Relaxed structures from a DFT study of the reaction Si-Si + NH3 → Si-NH2 + H-Si of one molecule with one Si-Si bond in amorphous SiOₓ with x = 1.5 (modelled as Si44O66)

They can include metastable forms, forms that only their symmetry keeps from distorting, and reference structures, such as a clean host or a free molecule. Many lattices were held, and may come from another functional. Learned potentials proposed many of the starting structures, and made any amorphous part.

A cell of the film with the gas or its products, at a minimum along the reaction's path (3 H, 1 N, 66 O and 44 Si atoms), relaxed in r2SCAN+rVV10:
114
Lattice="11.9118 0.0779 0.0449 0.0777 11.8658 0.1888 0.0449 0.1892 12.0088" pbc="T T T"
O 3.536 1.566 0.059
Si 9.949 3.141 0.246
O 6.224 8.748 0.202
O 6.133 1.133 0.347
O 2.949 5.017 0.522
O 8.807 4.265 0.618
O 1.727 7.333 0.679
O 5.082 3.53 0.751
Si 7.301 9.793 0.935
Si 8.562 5.806 1.062
O 9.942 6.699 1.123
Si 10.589 8.178 1.47
Si 1.951 10.487 1.526
Si 3.934 4.316 1.583
Si 6.47 11.811 1.629
O 3.576 10.267 1.712
O 0.682 2.561 1.792
Si 1.02 8.327 1.753
Si 10.987 2.529 2.188
O 3.113 3.327 2.543
O 4.635 5.401 2.547
O 7.82 5.893 2.507
O 7.47 0.514 2.551
O 9.755 8.831 2.724
Si 4.58 11.076 2.729
O 10.748 1.04 2.841
O 1.446 11.345 2.824
Si 8.129 9.053 3.024
O 3.752 0.524 3.131
Si 1.715 2.713 3.05
O 10.614 3.662 3.282
O 1.583 8 3.263
Si 2.18 0.514 3.644
Si 7.493 6.942 3.721
O 4.854 10.066 3.994
Si 4.707 5.795 4.114
O 1.064 3.708 4.152
O 5.953 6.818 4.221
O 7.92 10.197 4.188
Si 8.075 11.829 4.2
Si 10.195 0.626 4.335
O 10.957 5.731 4.607
O 3.31 6.47 4.583
Si 2.434 7.84 4.64
Si 11.435 4.155 4.72
O 8.443 6.583 4.99
O 4.968 4.543 5.087
O 7.081 0.677 5.179
O 11.206 11.319 5.203
Si 3.926 9.568 5.255
Si 9.957 6.598 5.516
O 10.583 8.103 5.601
Si 10.102 2.529 5.715
O 8.482 2.915 5.665
O 3.869 2.315 5.885
O 1.337 7.714 5.859
Si 2.422 11.33 5.921
Si 7.112 2.102 6.011
Si 5.149 3.316 6.112
H 1.067 5.418 6.261
N 0.541 4.546 6.378
O 4.997 9.002 6.361
Si 0.202 10.746 6.432
Si 11.89 8.499 6.512
H 1.21 3.796 6.562
Si 3.121 1.278 6.897
O 9.947 6.009 7.043
H 11.862 4.703 7.249
O 10.491 2.095 7.259
O 7.058 1.789 7.609
O 1.905 2.142 7.599
O 5.117 3.804 7.681
Si 5.392 8.942 7.926
O 11.576 11.531 7.859
O 11.626 7.808 7.981
O 4.195 0.891 8.065
Si 10.424 0.763 8.179
O 6.988 9.129 8.224
O 8.997 11.975 8.292
Si 10.363 6.848 8.374
O 4.883 7.544 8.56
O 4.566 10.138 8.639
Si 7.596 0.82 8.762
O 9.101 7.7 8.854
Si 1.843 2.759 9.107
O 0.558 3.719 9.227
Si 4.724 3.85 9.246
Si 4.832 11.602 9.245
O 3.115 3.718 9.366
O 6.435 11.756 9.438
O 10.793 5.794 9.502
Si 8.003 8.716 9.46
O 10.704 1.246 9.703
O 5.177 5.272 9.838
Si 4.88 6.847 10.042
O 1.824 1.516 10.13
O 8.125 1.627 10.065
O 8.846 9.98 10.096
O 5.338 2.719 10.263
Si 11.885 4.917 10.294
O 3.985 11.687 10.611
O 3.416 7.072 10.701
O 1.128 5.81 10.788
Si 9.544 1.448 10.857
Si 2.749 0.691 11.163
Si 6.718 7.737 11.168
O 11.184 4.151 11.502
Si 2.325 6.4 11.684
Si 9.224 10.314 11.659
Si 5.075 2.385 11.846
O 9.636 11.884 11.852
O 7.619 6.633 11.957
O 10.439 9.335 12.153
O 1.843 11.593 12.189

A cell of the film with the gas or its products, at a minimum along the reaction's path (3 H, 1 N, 66 O and 44 Si atoms), relaxed in r2SCAN+rVV10:
114
Lattice="11.9118 0.0779 0.0449 0.0777 11.8658 0.1888 0.0449 0.1892 12.0088" pbc="T T T"
O 3.559 1.553 0.125
Si 9.814 3.323 0.189
O 7.429 6.685 0.166
O 6.137 8.995 0.238
O 1.795 11.468 0.224
O 10.32 9.374 0.289
O 3.579 6.04 0.547
O 1.643 7.81 0.483
O 6.135 1.389 0.592
O 8.727 4.498 0.556
O 4.865 3.72 0.703
Si 8.519 5.997 1.143
Si 7.182 9.992 1.075
O 9.904 6.887 1.172
Si 3.904 4.759 1.462
Si 10.551 8.361 1.565
Si 6.312 0.158 1.662
O 0.284 2.737 1.689
Si 1.875 10.813 1.714
O 2.447 4.176 1.782
Si 1.007 8.588 1.786
O 3.477 10.611 2.033
Si 10.643 2.538 2.153
O 1.292 0.049 2.629
O 7.893 5.984 2.649
O 7.523 0.596 2.691
Si 1.464 3.276 2.66
O 4.672 5.138 2.808
O 9.7 8.963 2.833
O 10.568 1.085 2.887
Si 4.478 11.425 3.047
Si 8.07 9.151 3.131
O 10.198 3.712 3.218
O 1.709 8.072 3.179
O 3.631 0.853 3.501
Si 2.04 1.251 3.484
Si 7.462 7.033 3.837
O 0.764 4.183 3.861
O 5.887 6.914 4.208
O 4.841 10.37 4.241
Si 4.697 5.824 4.259
O 7.866 10.263 4.327
Si 8.085 11.883 4.345
Si 10.217 0.654 4.444
Si 11.127 4.242 4.464
O 3.271 6.498 4.589
Si 2.464 7.907 4.617
O 10.744 5.766 4.796
H 2.175 11.17 4.841
N 1.191 1.623 4.936
O 8.295 6.676 5.196
O 7.084 0.784 5.275
H 1.302 2.57 5.284
O 11.292 11.391 5.313
O 4.992 4.723 5.377
Si 4.03 9.55 5.414
H 0.807 1.034 5.657
Si 9.805 6.667 5.746
O 10.494 8.142 5.718
Si 10.157 2.566 5.788
O 8.547 2.975 5.846
O 1.287 7.835 5.751
Si 7.136 2.198 6.114
O 3.95 2.399 6.053
Si 5.202 3.426 6.295
Si 2.528 11.106 6.298
O 5.232 8.963 6.364
Si 11.871 8.521 6.524
Si 0.194 10.722 6.585
Si 3.156 1.306 6.965
O 10.639 2.132 7.295
O 9.855 6.131 7.283
O 6.992 1.822 7.687
O 1.924 2.156 7.667
O 5.234 3.915 7.855
Si 5.582 8.954 7.937
O 11.716 7.852 8.007
O 11.549 11.531 7.988
O 8.92 0.222 8.124
O 4.21 0.877 8.146
Si 10.439 0.828 8.245
O 7.162 9.197 8.278
O 5.116 7.526 8.525
Si 10.464 6.962 8.553
O 4.688 10.11 8.657
Si 7.575 0.862 8.817
Si 1.87 2.81 9.155
O 9.285 7.873 9.154
Si 4.859 11.58 9.3
O 3.15 3.75 9.419
O 0.623 3.803 9.376
Si 4.745 3.958 9.384
O 6.453 11.772 9.524
Si 8.075 8.845 9.609
O 11.022 5.996 9.692
O 10.676 1.343 9.76
O 5.073 5.398 10.024
Si 4.841 7.002 10.047
O 8.075 1.708 10.097
O 1.869 1.552 10.168
O 8.79 10.184 10.256
O 5.368 2.808 10.373
Si 0.118 4.935 10.425
O 3.284 7.411 10.378
O 3.986 11.649 10.657
Si 9.496 1.607 10.876
O 1.339 5.758 11.112
Si 2.775 0.705 11.19
Si 6.635 7.937 11.264
O 11.16 4.285 11.598
Si 2.425 6.844 11.637
Si 9.145 10.543 11.82
Si 5.034 2.506 11.941
O 9.59 12.109 11.978

A cell of the film after the reaction (3 H, 1 N, 66 O and 44 Si atoms), relaxed in r2SCAN+rVV10:
114
Lattice="11.9118 0.0779 0.0449 0.0777 11.8658 0.1888 0.0449 0.1892 12.0088" pbc="T T T"
O 3.559 1.625 0.164
Si 9.841 3.343 0.162
O 6.16 8.994 0.21
O 10.359 9.394 0.28
O 1.743 11.593 0.328
O 6.147 1.378 0.539
O 8.732 4.496 0.536
O 3.56 6 0.515
O 1.68 7.833 0.476
O 4.933 3.739 0.731
Si 7.217 9.972 1.05
Si 8.521 6.006 1.102
O 9.909 6.895 1.149
Si 3.959 4.779 1.475
Si 10.566 8.363 1.547
Si 6.348 0.146 1.6
O 0.357 2.741 1.675
Si 1.89 10.806 1.748
Si 1.025 8.583 1.782
O 2.55 4.149 1.917
O 3.512 10.62 1.948
Si 10.699 2.586 2.118
O 7.869 5.998 2.597
O 7.525 0.607 2.659
Si 1.532 3.2 2.686
O 4.759 5.275 2.76
O 9.713 8.958 2.818
O 10.608 1.133 2.852
Si 4.533 11.384 2.976
O 1.453 11.789 3.003
Si 8.081 9.132 3.121
O 10.271 3.761 3.188
O 1.724 8.061 3.173
O 3.736 0.802 3.506
Si 2.16 1.19 3.523
Si 7.495 7.002 3.839
O 0.828 4.01 3.954
O 4.836 10.311 4.159
Si 4.723 5.823 4.268
O 5.955 6.867 4.333
O 7.872 10.263 4.298
Si 8.07 11.883 4.31
Si 10.192 0.671 4.381
Si 11.173 4.21 4.482
O 3.304 6.513 4.593
Si 2.479 7.909 4.617
O 10.89 5.752 4.82
O 8.394 6.589 5.134
N 1.589 1.466 5.15
O 11.324 11.44 5.195
O 7.082 0.763 5.258
H 1.503 2.468 5.325
O 4.907 4.619 5.301
H 0.701 1.041 5.393
Si 3.973 9.618 5.369
Si 9.883 6.638 5.721
O 1.301 7.832 5.748
O 10.515 8.133 5.679
Si 10.112 2.569 5.769
O 8.506 2.978 5.767
Si 7.105 2.189 6.083
O 3.923 2.304 6.068
Si 5.141 3.363 6.275
O 5.163 9.108 6.385
Si 11.88 8.544 6.493
Si 0.194 10.747 6.469
Si 2.509 10.955 6.674
Si 3.061 1.259 7.005
O 10.558 2.141 7.28
O 9.909 6.12 7.263
O 7.001 1.846 7.665
O 1.881 2.18 7.717
O 5.18 3.904 7.819
Si 5.571 9.046 7.942
H 2.482 10.066 7.887
O 11.493 11.535 7.868
O 11.717 7.896 7.986
O 8.883 0.217 8.14
Si 10.409 0.811 8.208
O 4.178 0.96 8.219
O 7.166 9.263 8.239
Si 10.472 6.995 8.526
O 5.114 7.596 8.492
Si 7.565 0.916 8.829
O 4.746 10.18 8.756
O 9.265 7.897 9.076
Si 1.846 2.853 9.184
O 3.126 3.798 9.444
O 0.598 3.857 9.361
Si 4.722 3.978 9.357
Si 4.837 11.669 9.368
Si 8.077 8.877 9.561
O 6.434 11.885 9.609
O 10.701 1.307 9.724
O 11.008 6.061 9.702
O 5.086 5.43 9.953
Si 4.853 7.033 10.001
O 8.121 1.792 10.068
O 1.828 1.634 10.245
O 8.818 10.185 10.238
O 5.356 2.85 10.366
Si 0.11 4.99 10.411
O 3.302 7.434 10.365
O 3.937 11.704 10.719
Si 9.537 1.618 10.845
O 1.334 5.803 11.093
Si 6.65 7.949 11.214
Si 2.742 0.78 11.253
O 11.177 4.336 11.601
Si 2.44 6.862 11.616
O 9.509 0.256 11.763
Si 9.173 10.545 11.797
Si 5.05 2.537 11.936
O 7.502 6.879 12.105

A cell of the film with the gas or its products, at a minimum along the reaction's path (3 H, 1 N, 66 O and 44 Si atoms), relaxed in r2SCAN+rVV10:
114
Lattice="12.0841 -0.2065 0.1246 -0.2069 12.0452 -0.0414 0.1246 -0.0413 11.9298" pbc="T T T"
Si 6.725 8.374 0.126
O 4.695 4.989 0.323
Si 9.638 11.298 0.544
Si 4.216 3.486 0.649
Si 3.302 8.591 0.752
O 10.571 3.977 0.928
Si 8.841 8.327 1.058
O 2.673 3.515 1.15
Si 0.766 7.257 1.218
O 9.448 9.832 1.193
O 1.189 5.703 1.326
O 9.825 0.374 1.718
H 2.694 0.981 1.655
O 2 8.213 1.655
Si 5.318 8.765 1.84
H 1.414 11.8 1.844
O 5.175 2.978 1.856
Si 1.737 4.413 2.133
N 1.98 0.622 2.289
H 1.226 1.311 2.312
O 11.582 7.338 2.284
Si 10.903 3.402 2.444
O 0.461 3.446 2.471
O 8.966 7.674 2.54
O 5.842 10.158 2.507
O 5.605 7.464 2.779
Si 10.113 1.268 3.029
O 3.76 11.572 3.232
Si 10.319 7.199 3.313
Si 5.681 3.338 3.39
O 5.967 4.964 3.576
Si 5.261 11.123 3.652
O 8.735 1.545 3.83
O 6.412 0.366 3.86
O 11.139 0.429 3.97
Si 5.327 6.419 3.963
Si 10.289 5.027 4.102
O 3.717 6.29 4.146
Si 2.795 0.249 4.188
Si 7.174 1.762 4.245
Si 2.702 4.984 4.152
O 2.807 1.882 4.348
O 1.16 11.543 4.426
O 10.651 8.178 4.558
Si 3.808 3.078 4.808
O 11.631 5.188 5.022
O 5.186 10.266 5.032
Si 11.809 11.792 5.115
O 9.085 4.625 5.159
O 5.965 7.034 5.302
Si 0.951 5.066 5.617
O 3.513 -0.072 5.722
O 11.102 10.483 5.722
Si 10.702 8.935 5.982
O 0.129 1.042 6.205
O 0.84 3.6 6.306
Si 4.379 10.947 6.3
O 4.079 3.151 6.426
O 10.378 2.72 6.451
Si 9.072 3.708 6.523
Si 7.213 2.291 6.561
O 1.208 6.199 6.725
Si 11.86 2.283 6.931
Si 6.17 7.294 6.877
O 7.907 10.558 6.866
O 11.788 8.193 6.974
O 7.612 7.976 7.111
O 5.524 11.759 7.144
O 2.332 8.522 7.176
Si 8.717 9.164 7.19
O 7.945 1.069 7.42
Si 1.016 7.628 7.429
Si 5.137 2.909 7.648
O 6.231 5.841 7.565
O 4.97 8.156 7.552
Si 3.719 9.209 7.661
Si 7.053 11.686 7.659
O 9.257 4.602 7.875
O 11.985 2.177 8.532
O 4.473 1.869 8.729
Si 5.793 4.836 8.757
O 0.927 7.272 9.007
O 3.535 9.694 9.208
O 10.952 10.507 9.2
Si 9.63 9.483 9.32
O 7.048 11.462 9.258
Si 8.735 4.822 9.397
O 7.173 4.408 9.552
O 8.874 6.41 9.687
Si 0.482 1.769 9.787
O 4.767 5.632 9.752
O 2.094 2.027 9.929
Si 3.657 1.603 10.1
O 1.262 10.734 10.149
Si 11.922 11.315 10.237
Si 0.036 6.803 10.27
Si 10.001 7.409 10.323
Si 7.88 10.593 10.334
O 9.643 3.96 10.435
Si 2.864 10.59 10.371
O 3.727 0.027 10.459
O 12.052 4.985 10.706
O 6.805 9.524 10.926
O 11.774 2.397 11.073
O 4.364 2.453 11.3
Si 11.036 3.83 11.265
Si 4.92 6.214 11.256
O 6.387 6.905 11.382
O 8.511 11.576 11.477
O 0.657 7.536 11.582
O 3.772 7.295 11.651
O 11.197 11.258 11.707
O 3.12 9.879 11.799
O 9.847 7.377 11.966

A cell of the film with the gas or its products, at a minimum along the reaction's path (3 H, 1 N, 66 O and 44 Si atoms), relaxed in r2SCAN+rVV10:
114
Lattice="12.0841 -0.2065 0.1246 -0.2069 12.0452 -0.0414 0.1246 -0.0413 11.9298" pbc="T T T"
O 9.754 7.531 0.078
Si 6.73 8.379 0.202
O 4.643 4.942 0.315
Si 9.615 11.291 0.55
Si 4.186 3.438 0.676
N 1.607 0.557 0.793
Si 3.283 8.589 0.773
O 10.619 3.993 0.958
Si 8.841 8.365 1.133
H 2.538 0.465 1.204
H 1.224 1.429 1.16
O 2.658 3.484 1.211
H 0.847 11.845 1.152
Si 0.78 7.237 1.26
O 9.382 9.89 1.323
O 1.208 5.684 1.353
O 9.867 0.453 1.634
O 2.009 8.192 1.709
O 5.17 2.977 1.885
Si 5.275 8.839 1.87
Si 1.736 4.4 2.182
O 11.591 7.302 2.321
Si 10.908 3.417 2.483
O 5.667 10.301 2.485
O 0.456 3.46 2.553
O 8.986 7.678 2.598
O 5.591 7.599 2.884
Si 10.069 1.296 2.994
Si 5.66 3.394 3.405
Si 10.339 7.189 3.361
O 3.636 11.77 3.374
O 5.927 5.03 3.535
O 8.653 1.573 3.724
Si 5.146 11.229 3.68
O 6.327 0.434 3.952
O 10.978 0.398 3.995
Si 5.301 6.473 3.99
Si 2.682 5.027 4.193
Si 10.285 5.025 4.152
O 3.69 6.339 4.163
O 1.143 11.795 4.218
Si 7.145 1.822 4.271
O 2.824 1.911 4.522
Si 2.829 0.301 4.553
O 10.707 8.16 4.599
Si 3.824 3.159 4.873
O 5.056 10.308 5.022
Si 11.997 -0.191 5.091
O 11.617 5.166 5.089
O 9.074 4.632 5.206
O 5.95 6.995 5.362
Si 0.942 5.061 5.678
O 11.281 10.469 5.676
Si 10.793 8.96 5.997
O 3.177 11.874 5.975
O 0.131 1.071 6.163
O 0.855 3.601 6.383
Si 4.396 10.875 6.414
O 10.387 2.736 6.493
O 4.135 3.231 6.483
Si 7.242 2.309 6.603
Si 9.088 3.73 6.581
O 1.194 6.182 6.795
Si 6.255 7.267 6.914
O 7.952 10.565 6.855
Si 11.864 2.277 6.973
O 11.867 8.227 7.007
O 7.698 7.976 7.052
O 5.563 11.747 7.136
O 2.426 8.442 7.206
Si 8.784 9.18 7.184
O 7.964 1.068 7.444
Si 1.062 7.624 7.479
O 6.368 5.829 7.623
O 5.074 8.116 7.641
Si 5.185 2.941 7.706
Si 7.09 11.676 7.665
Si 3.792 9.122 7.757
O 9.285 4.629 7.928
O 11.964 2.094 8.566
O 4.53 1.883 8.765
Si 5.865 4.853 8.817
O 0.959 7.299 9.059
O 10.962 10.54 9.168
Si 9.668 9.492 9.319
O 3.563 9.593 9.29
O 7.05 11.409 9.255
Si 8.78 4.83 9.46
O 7.223 4.401 9.633
Si 0.515 1.732 9.829
O 2.123 2.019 9.85
O 4.843 5.691 9.777
O 8.902 6.416 9.773
Si 3.663 1.565 10.103
O 1.259 10.657 10.09
Si 0.063 6.811 10.312
Si 7.887 10.547 10.337
Si 11.944 11.284 10.259
O 3.754 -0.028 10.364
Si 10.034 7.439 10.369
Si 2.851 10.558 10.387
O 9.696 3.953 10.472
O 12.095 4.99 10.729
O 6.836 9.45 10.921
O 11.835 2.401 11.107
O 4.336 2.386 11.344
Si 11.092 3.828 11.297
Si 4.924 6.206 11.313
O 6.388 6.875 11.544
O 8.474 11.54 11.494
O 0.68 7.535 11.63
O 3.769 7.288 11.685
O 11.143 11.124 11.682
O 3.085 9.879 11.833

A cell of the film with the gas or its products, at a minimum along the reaction's path (3 H, 1 N, 66 O and 44 Si atoms), relaxed in r2SCAN+rVV10:
114
Lattice="12.0841 -0.2065 0.1246 -0.2069 12.0452 -0.0414 0.1246 -0.0413 11.9298" pbc="T T T"
Si 6.662 8.382 0.064
O 4.668 4.907 0.165
Si 4.139 3.429 0.525
Si 9.649 11.231 0.457
Si 3.235 8.522 0.644
O 10.592 3.907 0.85
Si 8.784 8.286 0.983
O 2.608 3.539 1.062
O 1.049 5.697 1.102
Si 0.654 7.267 1.103
O 9.475 9.757 1.097
O 9.845 0.311 1.626
O 1.931 8.148 1.551
O 5.061 2.944 1.768
Si 5.223 8.781 1.756
Si 1.662 4.495 1.967
O 11.509 7.302 2.228
Si 10.898 3.353 2.374
O 5.618 10.227 2.361
O 0.459 3.51 2.466
O 8.897 7.644 2.474
O 5.61 7.544 2.759
Si 10.103 1.225 2.924
Si 10.24 7.15 3.248
H 2.261 2.094 3.28
Si 5.624 3.351 3.259
O 3.594 11.651 3.251
O 6.437 0.384 3.531
O 5.734 4.987 3.461
Si 5.149 11.229 3.532
O 8.711 1.621 3.651
Si 5.229 6.482 3.894
O 11.007 0.365 3.951
Si 7.142 1.766 4.046
Si 10.219 4.969 4.017
Si 2.57 5.254 3.967
O 3.596 6.526 4.032
O 1.177 11.735 4.135
H 3.49 4.126 4.206
N 2.501 1.969 4.268
O 10.579 8.082 4.522
Si 2.939 0.142 4.601
H 1.704 2.328 4.809
Si 4.114 2.542 4.893
O 11.585 5.162 4.91
O 5.177 10.371 4.919
Si 11.837 11.745 4.956
O 9.043 4.56 5.1
O 4.395 0.989 5.274
O 5.878 6.945 5.282
Si 0.874 5.014 5.535
O 11.259 10.379 5.566
Si 10.762 8.884 5.912
O 2.847 11.219 5.917
O 0.133 0.959 6.105
O 0.798 3.466 6.051
O 10.329 2.623 6.345
O 4.039 3.338 6.344
Si 4.341 10.661 6.302
Si 7.124 2.223 6.399
Si 9.014 3.606 6.442
Si 11.811 2.195 6.81
O 1.037 5.984 6.793
Si 6.263 7.138 6.834
O 7.829 10.428 6.816
O 7.714 7.833 6.927
O 11.884 8.13 6.857
O 2.472 8.137 7.106
Si 8.737 9.089 7.112
O 7.793 0.933 7.185
O 5.386 11.512 7.236
Si 1.027 7.487 7.382
O 6.403 5.67 7.48
Si 5.087 2.905 7.561
Si 3.806 8.911 7.632
Si 6.958 11.567 7.584
O 5.11 7.92 7.667
O 9.223 4.455 7.817
O 11.988 2.158 8.404
O 4.402 1.843 8.6
Si 5.829 4.758 8.697
O 0.883 7.261 8.973
O 3.493 9.513 9.119
O 10.92 10.406 9.095
O 7.096 11.484 9.192
Si 8.709 4.719 9.334
Si 9.582 9.408 9.258
O 7.158 4.278 9.54
O 4.809 5.63 9.627
O 8.808 6.318 9.574
Si 0.445 1.698 9.664
O 2.055 1.92 9.81
Si 3.617 1.505 9.977
O 1.245 10.675 9.994
Si 11.897 11.236 10.111
Si 9.906 7.323 10.249
Si 2.84 10.487 10.234
O 3.733 -0.083 10.268
Si 12.039 6.566 10.32
Si 7.862 10.56 10.265
O 9.635 3.901 10.382
O 12.034 4.954 10.634
O 6.759 9.501 10.829
O 11.765 2.347 10.952
O 4.276 2.362 11.204
Si 11.04 3.777 11.185
Si 4.897 6.174 11.153
O 6.342 6.891 11.348
O 8.497 11.513 11.427
O 0.504 7.593 11.492
O 3.71 7.21 11.557
O 11.182 11.195 11.582
O 3.072 9.799 11.675
O 9.718 7.268 11.889

A cell of the film after the reaction (3 H, 1 N, 66 O and 44 Si atoms), relaxed in r2SCAN+rVV10:
114
Lattice="12.0841 -0.2065 0.1246 -0.2069 12.0452 -0.0414 0.1246 -0.0413 11.9298" pbc="T T T"
O 4.669 4.904 0.125
Si 6.661 8.264 0.143
Si 9.662 11.194 0.479
Si 4.122 3.454 0.567
Si 3.232 8.52 0.613
O 10.486 3.947 0.829
Si 8.788 8.227 1.017
O 1.041 5.694 1.082
Si 0.637 7.252 1.12
O 9.458 9.708 1.079
O 2.665 3.649 1.238
O 1.912 8.177 1.496
O 9.839 0.249 1.671
O 5.141 2.93 1.727
Si 5.177 8.536 1.824
Si 1.628 4.57 2.109
Si 10.819 3.395 2.346
O 11.524 7.298 2.291
O 0.361 3.575 2.418
O 8.913 7.64 2.528
O 5.774 9.896 2.502
O 5.199 7.243 2.821
Si 10.082 1.236 2.92
H 2.411 2.425 3.142
Si 5.69 3.249 3.25
Si 10.255 7.14 3.31
O 6.164 4.828 3.445
O 3.692 11.264 3.35
Si 5.269 10.91 3.63
O 6.415 0.166 3.688
O 8.681 1.472 3.703
O 11.104 0.472 3.925
N 2.445 3.009 3.979
Si 10.154 4.95 4.039
Si 2.291 5.713 4.025
Si 5.344 6.14 3.983
H 2.033 7.189 3.971
Si 7.111 1.592 4.108
O 1.511 0.044 4.208
O 3.891 5.557 4.394
H 1.627 2.775 4.54
O 10.585 8.063 4.595
Si 2.843 11.914 4.581
Si 3.95 2.77 4.785
Si 12.105 -0.179 4.996
O 3.931 1.156 5.048
O 11.486 5.064 4.98
O 5.298 10.113 5.048
O 8.951 4.514 5.082
O 6.008 6.864 5.258
O 11.47 10.382 5.389
Si 0.792 5.02 5.634
Si 10.855 8.968 5.907
O 2.968 11.02 5.928
O 0.076 0.949 6.195
O 0.75 3.483 6.197
O 10.276 2.587 6.34
O 4.014 3.395 6.307
Si 7.077 2.176 6.44
Si 8.959 3.571 6.426
Si 4.44 10.471 6.395
Si 6.363 7.105 6.815
Si 11.75 2.2 6.876
O 0.825 5.99 6.92
O 7.768 7.899 6.875
O 11.972 8.256 6.888
O 7.88 10.508 6.862
Si 8.789 9.155 7.118
O 2.53 8 7.17
O 5.399 11.53 7.187
O 7.739 0.994 7.4
Si 1.013 7.496 7.444
Si 5.039 2.938 7.524
O 6.53 5.659 7.5
O 5.181 7.825 7.681
Si 3.851 8.775 7.725
Si 6.951 11.577 7.665
O 9.18 4.421 7.797
O 11.849 2.123 8.477
O 4.348 1.91 8.603
Si 5.846 4.753 8.67
O 0.87 7.346 9.043
O 3.509 9.454 9.169
O 10.881 10.373 9.184
Si 8.685 4.672 9.319
Si 9.545 9.365 9.302
O 6.982 11.359 9.262
O 7.136 4.223 9.544
O 4.801 5.624 9.577
O 8.78 6.272 9.572
Si 0.384 1.679 9.709
O 1.997 1.902 9.785
Si 3.565 1.53 9.976
O 1.251 10.658 9.997
O 3.723 -0.071 10.216
Si 2.85 10.49 10.238
Si 11.892 11.207 10.163
O 9.633 3.855 10.341
Si 12.011 6.563 10.344
Si 9.869 7.269 10.267
Si 7.816 10.498 10.346
O 12.018 4.945 10.625
O 11.753 2.338 11.02
O 6.723 9.507 11.039
Si 4.89 6.162 11.106
O 4.157 2.372 11.248
Si 11.015 3.775 11.187
O 6.355 6.853 11.273
O 8.538 11.499 11.416
O 3.72 7.227 11.501
O 0.42 7.6 11.527
O 3.116 9.84 11.693
O 11.223 11.159 11.655
O 9.689 7.197 11.912

A cell of the film with the gas or its products, at a minimum along the reaction's path (3 H, 1 N, 66 O and 44 Si atoms), relaxed in r2SCAN+rVV10:
114
Lattice="12.1691 0.0529 -0.1121 0.053 12.0625 -0.1557 -0.1116 -0.1557 11.8774" pbc="T T T"
Si 7.612 4.547 -0.093
O 0.697 0.63 0.179
O 2.33 6.054 0.165
O 2.832 11.134 0.27
O 3.084 1.647 0.669
O 5.555 7.295 0.714
Si 1.876 7.511 0.71
O 0.255 7.662 0.767
O 8.749 10.94 0.776
Si 2.09 0.43 1.015
Si 11.295 6.556 0.965
O 6.874 0.877 1.159
O 7.537 4.787 1.499
O 12.132 5.289 1.574
Si 7.897 11.891 1.761
O 10.184 7.067 2.026
O 2.455 7.677 2.218
Si 5.478 7.039 2.333
O 1.848 0.359 2.619
O 6.954 10.88 2.591
O 8.912 0.673 2.782
O 2.429 5.102 2.861
Si 7.253 5.586 2.893
Si 3.303 6.501 3
O 5.698 8.529 3.022
O 8.319 8.609 2.961
Si 0.795 5.075 3.069
Si 9.067 7.168 3.218
Si 6.995 9.455 3.35
O 10.877 2.411 3.433
Si 9.855 1.239 3.946
O 0.498 6.437 3.917
O 6.846 4.428 3.993
Si 12.103 3.3 4.075
Si 1.743 0.783 4.205
O 1.27 2.339 4.328
O 10.76 0.017 4.538
O 3.465 6.798 4.587
O 3.198 0.712 4.927
O 5.043 2.61 4.947
O 7.065 9.829 4.916
O 8.859 1.845 5.061
O 0.803 8.726 5.24
Si 6.03 3.868 5.284
Si 10.098 7.124 5.335
Si 0.263 7.183 5.33
Si 0.036 11.913 5.362
O 5.637 0.04 5.496
O 11.61 3.82 5.533
Si 4.546 1.227 5.659
O 5.172 5.12 5.857
O 9.68 5.619 5.874
Si 4.254 6.46 5.975
Si 6.41 10.805 6.042
O 5.192 7.751 6.307
O 9.48 8.286 6.314
Si 0.569 9.902 6.349
O 7.072 3.279 6.378
Si 8.41 2.377 6.518
O 1.118 6.44 6.493
Si 10.549 4.449 6.584
O 11.906 0.884 6.714
O 9.557 3.314 7.138
O 1.953 10.254 7.144
Si 5.185 9.16 7.198
O 4.375 1.45 7.271
O 11.667 9.388 7.345
Si 2.46 6.464 7.437
O 9.396 10.697 7.42
O 8.226 1.121 7.509
Si 10.058 9.209 7.534
Si 8.007 11.584 7.556
O 11.35 5.08 7.825
O 1.966 1.141 8.1
Si 3.047 9.483 8.083
O 3.115 3.544 8.221
O 2.551 7.933 8.176
Si 0.367 1.203 8.269
Si 3.322 1.956 8.398
O 12.055 2.71 8.612
H 11.909 7.061 8.778
Si 2.271 4.777 8.987
Si 0.027 4.233 9.094
O 7.72 8.05 9.084
Si 6.219 8.663 9.212
O -0.081 0.171 9.419
H 1.107 7.752 9.361
Si 9.294 8.158 9.477
N 0.424 7.055 9.641
O 3.028 10.091 9.603
O 9.807 6.667 9.83
Si 7.362 11.315 9.788
O 3.731 1.657 9.941
O 5.317 7.574 10.003
O 6.306 10.064 10.047
O 6.556 0.608 10.416
O 11.395 4.535 10.361
H -0.047 7.429 10.462
Si 12.061 11.693 10.644
O 0.645 10.197 10.738
O 9.491 9.094 10.806
Si 10.259 5.541 10.925
Si 3.303 5.189 11.037
O 6.531 5.396 10.964
Si 2.229 9.932 11.008
O 10.515 11.536 11.017
Si 5.274 6.42 11.139
Si 9.156 10.668 11.132
O 8.998 4.61 11.274
Si 4.018 2.133 11.485
O 7.125 2.863 11.502
O 3.799 3.738 11.632
O 2.403 8.438 11.577
Si 6.252 1.525 11.72
